Relaxed structures: Ia-3 Dy2O3(110) on Ia-3 Y2O3(110)

1 cell of Dy2O3(110) on 1 of Y2O3(110), with [1-1-1] along [1-1-1]; the film is strained by +0.1% and +0.1% in the plane and +0.0% along its normal. The learned potential PET-MAD placed the film on the substrate, for up to three pairs of terminations. DFT then relaxed up to 6 Å on each side of the interface, with the rest of the substrate held and the rest of the film rigid, and the same atoms of each slab alone.

The strained slab of Ia-3 Dy2O3(110) alone (40 Dy and 60 O atoms), relaxed in r2SCAN+rVV10:
100
Lattice="9.167 0 0 -3.0557 8.6428 0 0 0 30.24" pbc="T T F"
O 3.994 5.677 6.536
O 6.481 3.041 6.572
O -0.481 5.384 6.636
Dy -1.216 7.453 6.589
O 0.758 0.734 6.773
Dy 7.842 1.4 6.814
Dy 1.753 5.706 6.796
O 0.811 7.848 6.889
Dy 4.371 3.526 6.98
O 2.128 3.606 6.952
O 6.959 0.032 8.165
Dy 7.452 4.46 8.168
O -2.304 6.743 8.297
O 3.807 1.874 8.449
Dy 1.575 2.139 8.418
Dy 4.588 6.523 8.485
O -0.72 2.461 8.571
O 5.218 4.379 8.816
O 2.347 6.293 8.806
Dy 1.717 8.549 8.774
Dy 7.855 0.948 10.181
O 2.186 3.506 10.223
O -0.876 5.101 10.2
O 0.99 0.855 10.318
Dy 4.364 2.975 10.394
Dy -1.725 7.284 10.404
O 5.108 7.412 10.545
O 0.464 7.717 10.465
O 5.643 1.104 10.563
Dy 1.311 5.528 10.628
O 5.381 4.238 11.931
O 8.165 2.121 12.018
Dy 1.327 2.303 12.011
Dy 7.633 4.324 12.25
O 2.573 6.626 12.164
Dy 4.578 0.004 12.25
O 3.526 2.025 12.339
Dy 4.772 6.345 12.49
O -2.065 6.527 12.482
O 0.718 4.411 12.569
Dy 4.774 3.107 13.878
O 5.63 0.937 14.042
O 0.986 1.262 13.963
O 0.467 7.561 13.954
Dy 7.83 1.361 14.118
Dy 1.717 5.684 14.119
O 5.107 7.788 14.194
O 6.962 3.52 14.274
O 3.905 5.129 14.283
Dy -1.73 7.703 14.358
Dy 4.383 0.141 15.746
O 0.853 4.315 15.666
O 3.778 2.397 15.754
O 6.831 6.167 15.898
Dy 1.523 2.163 15.986
Dy 4.575 6.486 15.986
O 2.319 6.803 16.076
O 8.434 1.93 16.217
Dy -1.337 4.187 16.225
O 2.191 0.011 16.305
Dy 1.716 5.265 17.615
O 5.249 0.808 17.699
O 5.249 7.843 17.688
O 4.047 5.183 17.778
Dy 4.381 2.967 17.855
O 6.582 3.391 17.93
Dy -1.731 7.286 17.853
O 2.056 3.065 18.009
O -0.479 5.409 18.018
Dy 7.437 1.224 18.094
O -0.746 8.571 19.395
O 2.053 6.437 19.489
Dy 4.373 6.622 19.49
Dy 4.583 0.004 19.705
O -0.479 2.305 19.654
Dy 7.623 4.315 19.717
O 6.569 6.337 19.791
Dy 1.728 2.014 19.935
O 4.048 2.206 19.981
O 6.839 0.104 20.056
O 4.019 5.538 21.428
Dy -1.369 7.388 21.367
O 6.572 3.245 21.468
O -0.496 5.264 21.47
Dy 1.696 5.651 21.615
Dy 7.823 1.381 21.693
O 2.065 3.42 21.725
O 0.856 7.832 21.708
O 0.854 0.813 21.769
Dy 4.381 3.301 22.002
O 6.769 6.681 23.143
O 3.845 8.624 23.106
Dy 7.345 4.474 23.169
Dy 1.499 2.118 23.317
Dy 4.565 6.419 23.346
O 3.661 1.662 23.449
O -0.543 2.724 23.494
Dy 1.796 8.432 23.527
O 5.248 4.385 23.713
O 2.28 6.31 23.65

The interface (40 Dy, 120 O and 40 Y atoms), relaxed in r2SCAN+rVV10:
200
Lattice="9.167 0 0 -3.0557 8.6428 0 0 0 50.4" pbc="T T F"
O 0.858 4.26 7.243
O 3.828 2.338 7.306
Y 4.315 0.217 7.432
O 6.652 5.924 7.462
O 2.449 6.985 7.504
Y 1.542 2.227 7.611
Y 4.61 6.529 7.638
O -0.659 1.963 7.814
Y -1.24 4.171 7.785
O 2.268 0.02 7.85
Y 1.724 5.346 8.953
O 4.039 5.229 9.229
O 5.252 7.834 9.187
O 5.252 0.819 9.252
Y 4.409 2.998 9.342
Y -1.715 7.266 9.262
O 2.087 3.108 9.529
O 6.603 3.384 9.484
O -0.465 5.402 9.486
Y 7.477 1.26 9.59
O -0.732 8.544 10.899
O 2.057 6.441 10.974
Y 4.379 6.633 11.019
O -0.462 2.312 11.166
Y -1.515 4.332 11.238
Y 4.58 0.002 11.252
O 6.586 6.342 11.3
Y 1.736 2.026 11.469
O 4.054 2.213 11.47
O 6.852 0.077 11.562
O 6.584 3.242 12.938
O 4.05 5.587 12.947
Y -1.329 7.422 12.859
O -0.473 5.26 13.02
Y 7.838 1.361 13.102
Y 1.726 5.683 13.102
O 2.061 3.468 13.185
O 0.862 0.806 13.266
Y 4.385 3.381 13.345
O 0.861 7.841 13.258
Y 7.441 4.462 14.73
O -2.329 6.713 14.736
O 3.917 8.638 14.654
O 3.783 1.839 14.892
Y 1.528 2.161 14.973
Y 4.583 6.482 14.973
O -0.727 2.482 15.055
O 2.329 6.251 15.211
Y 1.726 8.502 15.217
O 5.25 4.326 15.293
Y 7.838 0.94 16.601
O 2.194 3.515 16.681
O -0.862 5.123 16.689
O 0.994 0.853 16.762
Y 4.385 2.96 16.845
Y -1.726 7.282 16.845
O 0.473 7.704 16.927
O 5.638 1.08 17.008
O 5.117 7.377 17
Y 1.329 5.542 17.088
O 5.385 4.231 18.396
O 8.173 2.119 18.478
Y 1.329 2.301 18.473
O 2.583 6.624 18.634
Y 4.583 0 18.716
Y -1.528 4.321 18.716
O 3.529 2.018 18.797
O 0.727 4.412 19.035
Y 4.782 6.342 18.959
O -2.061 6.524 18.954
Y 4.781 3.1 20.345
O 0.995 1.264 20.433
O 0.474 7.561 20.425
O 5.636 0.938 20.507
Y 7.837 1.36 20.588
Y 1.726 5.682 20.589
O 6.97 3.52 20.743
O 5.116 7.788 20.67
O 3.915 5.128 20.753
Y -1.726 7.702 20.832
O 0.858 4.316 22.142
Y 4.385 0.14 22.218
O 3.783 2.393 22.225
O 6.838 6.161 22.378
Y 1.527 2.16 22.462
Y 4.583 6.482 22.462
O 2.328 6.802 22.545
O 8.438 1.927 22.696
Y -1.331 4.181 22.703
O 2.196 0.005 22.78
Y 1.725 5.261 24.091
O 5.25 0.799 24.178
O 5.253 7.835 24.17
Y 4.384 2.961 24.334
O 4.05 5.179 24.256
Y -1.726 7.282 24.334
O 6.584 3.384 24.413
O 2.059 3.058 24.488
O -0.474 5.402 24.499
Y 7.44 1.219 24.574
O -0.729 8.556 25.885
O 2.06 6.438 25.972
Dy 4.384 6.622 25.96
O -0.474 2.3 26.116
Dy 7.639 4.319 26.203
Dy 1.527 8.642 26.204
O 6.587 6.34 26.29
Dy 1.726 2.017 26.445
O 4.051 2.2 26.437
O 6.837 0.082 26.521
Dy -1.33 7.419 27.829
O 6.587 3.232 27.906
O 4.051 5.576 27.914
O -0.477 5.254 27.995
Dy 7.837 1.36 28.07
O 2.058 3.462 28.146
Dy 1.725 5.679 28.07
O 0.853 0.804 28.235
O 0.852 7.837 28.224
Dy 4.384 3.38 28.311
O 3.91 8.634 29.617
Dy 7.439 4.459 29.695
O -2.33 6.713 29.705
O 3.784 1.842 29.849
Dy 1.526 2.159 29.936
Dy 4.584 6.481 29.935
O -0.73 2.476 30.026
O 2.33 6.248 30.166
Dy 1.727 8.501 30.176
O 5.256 4.327 30.255
Dy 7.834 0.938 31.561
O 2.2 3.516 31.635
O -0.856 5.124 31.645
O 0.998 0.856 31.724
Dy 4.387 2.959 31.8
Dy -1.724 7.283 31.801
O 0.478 7.707 31.877
O 5.638 1.082 31.965
Dy 1.332 5.539 32.041
O 5.119 7.38 31.956
O 5.387 4.232 33.349
O 8.171 2.116 33.436
Dy 1.334 2.297 33.429
O 2.58 6.62 33.582
Dy -1.527 4.319 33.668
Dy 1.528 8.641 33.668
O 3.532 2.019 33.757
Dy 4.779 6.339 33.908
O -2.058 6.521 33.9
O 0.724 4.406 33.987
Dy 4.78 3.101 35.296
O 0.992 1.256 35.381
O 0.474 7.556 35.372
O 5.637 0.931 35.46
Dy 7.836 1.356 35.536
Dy 1.724 5.678 35.537
O 5.113 7.782 35.612
O 6.969 3.514 35.692
O 3.911 5.123 35.701
Dy -1.724 7.697 35.776
O 0.859 4.31 37.084
Dy 4.389 0.135 37.164
O 3.784 2.392 37.172
O 6.837 6.162 37.316
Dy 1.529 2.157 37.404
Dy 4.581 6.48 37.405
O 2.325 6.797 37.494
O 8.441 1.924 37.635
Dy -1.331 4.181 37.643
O 2.198 0.006 37.723
Dy 1.713 5.242 39.036
O 5.279 0.805 39.114
O 5.263 7.853 39.095
O 4.061 5.169 39.187
Dy 4.385 2.962 39.256
Dy -1.706 7.275 39.271
O 6.586 3.381 39.351
O -0.484 5.392 39.432
Dy 7.442 1.24 39.482
O 2.044 3.03 39.459
O -0.681 8.546 40.848
O 2.094 6.467 40.855
Dy 4.427 6.627 40.895
O -0.491 2.311 41.093
Dy 4.613 0.016 41.185
Dy 7.612 4.358 41.248
O 6.604 6.37 41.214
O 4.073 2.235 41.372
O 6.872 0.092 41.498
Dy 1.717 2.035 41.503
O -0.379 5.37 42.729
Dy -1.194 7.456 42.704
O 4.066 5.568 42.79
Dy 7.867 1.377 42.864
O 6.548 3.117 42.915
Dy 1.733 5.713 42.88
O 2.189 3.504 43.042
O 0.692 0.634 43.112
Dy 4.379 3.518 43.078
O 0.962 7.817 43.13

The strained slab of Ia-3 Dy2O3(110) alone (40 Dy and 60 O atoms), relaxed in r2SCAN+rVV10:
100
Lattice="9.167 0 0 -3.0557 8.6428 0 0 0 30.24" pbc="T T F"
O -0.674 8.569 6.534
O 2.116 6.413 6.602
Dy 4.288 6.654 6.727
O -0.31 2.548 6.773
O 6.457 6.177 6.833
Dy 7.609 4.282 6.948
Dy 1.467 8.601 6.916
Dy 1.764 1.932 7.097
O 4.046 2.12 7.119
O 3.793 8.633 7.18
Dy -1.408 7.391 8.251
O 6.592 3.242 8.479
O -0.527 5.245 8.533
O 4.024 5.584 8.538
Dy 7.86 1.36 8.564
Dy 1.703 5.646 8.638
O 0.87 0.8 8.78
O 2.07 3.449 8.777
O 0.817 7.795 8.819
Dy 4.354 3.342 8.888
O 6.976 0.002 10.194
Dy 7.424 4.466 10.313
O -2.334 6.715 10.271
O 3.781 1.827 10.448
Dy 1.52 2.147 10.532
Dy 4.582 6.489 10.542
O -0.732 2.474 10.591
O 5.267 4.321 10.846
O 2.322 6.245 10.752
Dy 1.729 8.492 10.759
Dy 7.831 0.937 12.147
O 2.197 3.515 12.221
O -0.858 5.123 12.231
O 0.995 0.855 12.31
Dy 4.384 2.958 12.386
Dy -1.727 7.282 12.387
O 5.116 7.379 12.542
O 0.475 7.706 12.463
O 5.636 1.081 12.55
Dy 1.33 5.539 12.627
O 5.385 4.231 13.934
O 8.169 2.115 14.022
Dy 1.331 2.296 14.014
O 2.577 6.619 14.167
O 3.53 2.018 14.342
Dy 7.637 4.318 14.254
Dy 1.526 8.64 14.254
Dy 4.776 6.338 14.493
O -2.061 6.521 14.486
O 0.722 4.405 14.573
Dy 4.777 3.1 15.881
O 5.634 0.93 16.045
O 0.99 1.255 15.967
O 0.471 7.555 15.957
Dy 7.834 1.355 16.121
Dy 1.721 5.677 16.123
O 5.111 7.781 16.198
O 6.966 3.514 16.277
O 3.909 5.122 16.287
Dy -1.726 7.696 16.362
Dy 4.386 0.135 17.75
O 0.857 4.309 17.67
O 3.782 2.391 17.758
O 6.835 6.161 17.902
Dy 1.527 2.156 17.99
Dy 4.579 6.479 17.99
O 2.323 6.796 18.08
O 8.438 1.923 18.221
Dy -1.333 4.18 18.229
O 2.195 0.005 18.309
Dy 1.71 5.241 19.622
O 5.276 0.804 19.699
O 5.26 7.852 19.68
Dy 4.382 2.961 19.842
O 4.058 5.168 19.773
O 6.583 3.38 19.937
Dy -1.709 7.274 19.857
O 2.041 3.03 20.045
O -0.486 5.391 20.018
Dy 7.44 1.239 20.067
O 2.091 6.466 21.441
O -0.683 8.545 21.434
Dy 4.425 6.626 21.481
O -0.494 2.31 21.678
Dy 4.61 0.015 21.77
Dy 7.609 4.357 21.833
O 6.601 6.369 21.8
O 4.07 2.234 21.958
O 6.87 0.091 22.084
Dy 1.714 2.034 22.089
O -0.381 5.369 23.314
Dy -1.196 7.455 23.29
Dy 7.865 1.376 23.45
O 4.063 5.567 23.376
O 6.546 3.116 23.501
Dy 1.73 5.712 23.465
O 2.187 3.503 23.628
O 0.69 0.634 23.697
Dy 4.376 3.517 23.664
O 0.959 7.817 23.716

The interface (40 Dy, 120 O and 40 Y atoms), relaxed in r2SCAN+rVV10:
200
Lattice="9.167 0 0 -3.0557 8.6428 0 0 0 50.4" pbc="T T F"
O 5.155 0.825 7.318
O 5.423 8.007 7.331
Y 1.737 5.123 7.365
O 3.927 5.138 7.405
O -0.431 5.522 7.528
Y 4.38 2.929 7.566
Y -1.753 7.263 7.58
Y 7.308 1.183 7.739
O 2.05 3.072 7.652
O 6.492 3.27 7.714
Y 4.395 6.605 8.944
O -0.757 8.548 8.944
O 2.039 6.404 9.074
O -0.489 2.272 9.229
Y -1.496 4.283 9.194
Y 1.501 8.625 9.261
O 6.604 6.33 9.35
Y 1.686 2.013 9.547
O 6.793 0.095 9.597
O 4.019 2.173 9.59
O 6.594 3.25 11.008
O 4.067 5.609 10.987
Y -1.328 7.403 10.96
O -0.473 5.261 11.092
Y 7.82 1.367 11.171
Y 1.728 5.679 11.191
O 0.85 0.788 11.346
O 2.052 3.471 11.257
O 0.835 7.836 11.333
Y 4.398 3.394 11.411
O 3.917 8.638 12.721
Y 7.441 4.462 12.797
O -2.329 6.713 12.802
O 3.783 1.839 12.959
Y 1.528 2.161 13.04
Y 4.583 6.482 13.04
O -0.727 2.482 13.121
O 2.329 6.251 13.278
Y 1.726 8.502 13.283
O 5.25 4.326 13.359
Y 7.838 0.94 14.668
O 2.194 3.515 14.747
O 0.994 0.853 14.829
O -0.862 5.123 14.756
Y 4.385 2.96 14.911
Y -1.726 7.282 14.911
O 0.473 7.704 14.994
O 5.638 1.08 15.075
O 5.117 7.377 15.067
Y 1.329 5.542 15.155
O 8.173 2.119 16.545
Y 1.329 2.301 16.539
O 5.385 4.231 16.463
O 2.583 6.624 16.701
Y 4.583 0 16.782
Y -1.528 4.321 16.782
O 3.529 2.018 16.864
Y 4.782 6.342 17.026
O -2.061 6.524 17.02
O 0.727 4.412 17.102
Y 4.782 3.101 18.41
O 0.994 1.265 18.498
O 0.473 7.563 18.49
O 5.638 0.939 18.571
Y 7.838 1.361 18.654
Y 1.726 5.683 18.654
O 5.117 7.789 18.736
O 6.973 3.52 18.809
O 3.917 5.128 18.817
Y -1.726 7.703 18.897
O 0.858 4.328 20.205
Y 4.384 0.137 20.288
O 3.76 2.379 20.259
Y 1.512 2.167 20.526
O 6.853 6.169 20.453
Y 4.595 6.493 20.528
O 2.329 6.809 20.607
O 8.435 1.925 20.744
Y -1.334 4.184 20.762
O 2.198 0.012 20.902
Y 1.707 5.273 22.151
O 5.298 7.809 22.23
O 5.259 0.796 22.253
Y 4.37 2.98 22.33
O 4.011 5.186 22.299
O 1.993 3.065 22.547
O 6.571 3.392 22.451
Y -1.698 7.266 22.451
Y 7.467 1.199 22.622
O -0.472 5.405 22.552
Y 4.395 6.545 24.035
O -0.491 2.302 24.116
O 2.009 6.42 24.139
Y -1.51 4.289 24.242
O -0.64 8.411 24.178
Y 4.675 0.091 24.31
O 3.945 2.234 24.307
O 6.56 6.292 24.376
Y 1.64 1.866 24.475
O 3.856 8.621 24.49
O 6.661 3.239 25.899
O 4.046 5.321 25.938
Dy 1.756 5.227 25.992
O -0.461 5.284 26.094
Dy -1.526 7.377 26.059
O 0.5 0.658 26.152
Dy 7.5 1.17 26.251
O 2.137 3.078 26.318
Dy 4.509 3.071 26.255
O 5.092 0.893 26.413
Dy 7.441 4.323 27.752
O -0.429 8.478 27.802
O 2.083 6.203 27.858
O 6.641 6.481 27.888
Dy 1.326 1.706 27.979
Dy 4.439 6.119 28.01
O 8.34 2.318 28.136
O 4.091 8.321 28.056
O 5.268 3.955 28.217
Dy 1.774 8.405 28.262
O 2.229 3.126 29.508
O -0.698 5.047 29.627
Dy -1.291 7.295 29.602
Dy 7.664 0.967 29.839
O 5.41 1.296 29.791
O 0.759 0.641 29.94
Dy 1.55 5.279 29.88
Dy 4.402 3.275 30.125
O 3.793 5.536 30.101
O 0.877 7.432 30.196
Dy 1.359 2.185 31.487
O -2.174 6.642 31.571
O 3.938 8.251 31.561
Dy 4.807 0.164 31.726
O 8.196 2.268 31.65
Dy -1.305 4.483 31.727
O 5.66 4.059 31.803
O 3.555 2.042 31.891
O 1.019 4.386 31.882
Dy 4.805 6.227 31.967
O 0.75 7.534 33.275
Dy 7.86 0.826 33.354
O 1.022 1.008 33.362
O 3.558 5.146 33.508
Dy 4.609 3.125 33.594
Dy -1.502 7.447 33.594
O 5.661 1.104 33.683
O -0.971 5.245 33.826
Dy 1.359 5.427 33.834
O 5.413 7.361 33.913
Dy 4.413 0.022 35.221
O 8.201 1.867 35.307
O 5.664 4.21 35.298
O 3.557 2.192 35.386
Dy 1.357 1.768 35.462
O 1.024 3.984 35.538
Dy 4.414 6.088 35.463
O 2.226 6.643 35.627
O -0.831 8.252 35.618
Dy -1.306 4.069 35.702
O 5.278 7.456 37.01
O 5.409 0.732 37.098
Dy 4.804 2.988 37.09
O -0.7 5.604 37.242
Dy 7.664 0.966 37.33
Dy 1.556 5.286 37.33
O 3.812 4.969 37.42
O 0.753 1.199 37.561
O 6.996 3.118 37.649
Dy -1.699 7.585 37.569
O 3.914 2.318 39.039
O 0.875 3.913 39.021
Dy 4.425 6.524 38.962
O 2.077 6.597 39.113
Dy 4.808 0.162 39.182
Dy -1.323 4.492 39.197
O -0.448 8.385 39.277
O 7.15 0.093 39.385
Dy 1.751 1.884 39.407
O 6.621 6.374 39.358
O 6.818 3.22 40.774
Dy 1.71 5.139 40.821
O 4.044 5.299 40.781
O 0.517 0.812 41.018
Dy 4.58 3.107 41.111
O -0.466 5.396 41.14
Dy -1.474 7.408 41.173
O 5.12 0.889 41.298
Dy 7.476 1.088 41.429
O 2.321 3.031 41.424
Dy 7.331 4.31 42.63
O 2.072 6.198 42.716
O 6.516 6.396 42.655
O 2.645 0.006 42.841
Dy 1.326 1.747 42.79
Dy 4.405 6.053 42.806
O -0.666 2.489 43.038
Dy 1.759 8.248 43.004
O 3.949 8.262 42.968
O 5.176 3.949 43.056
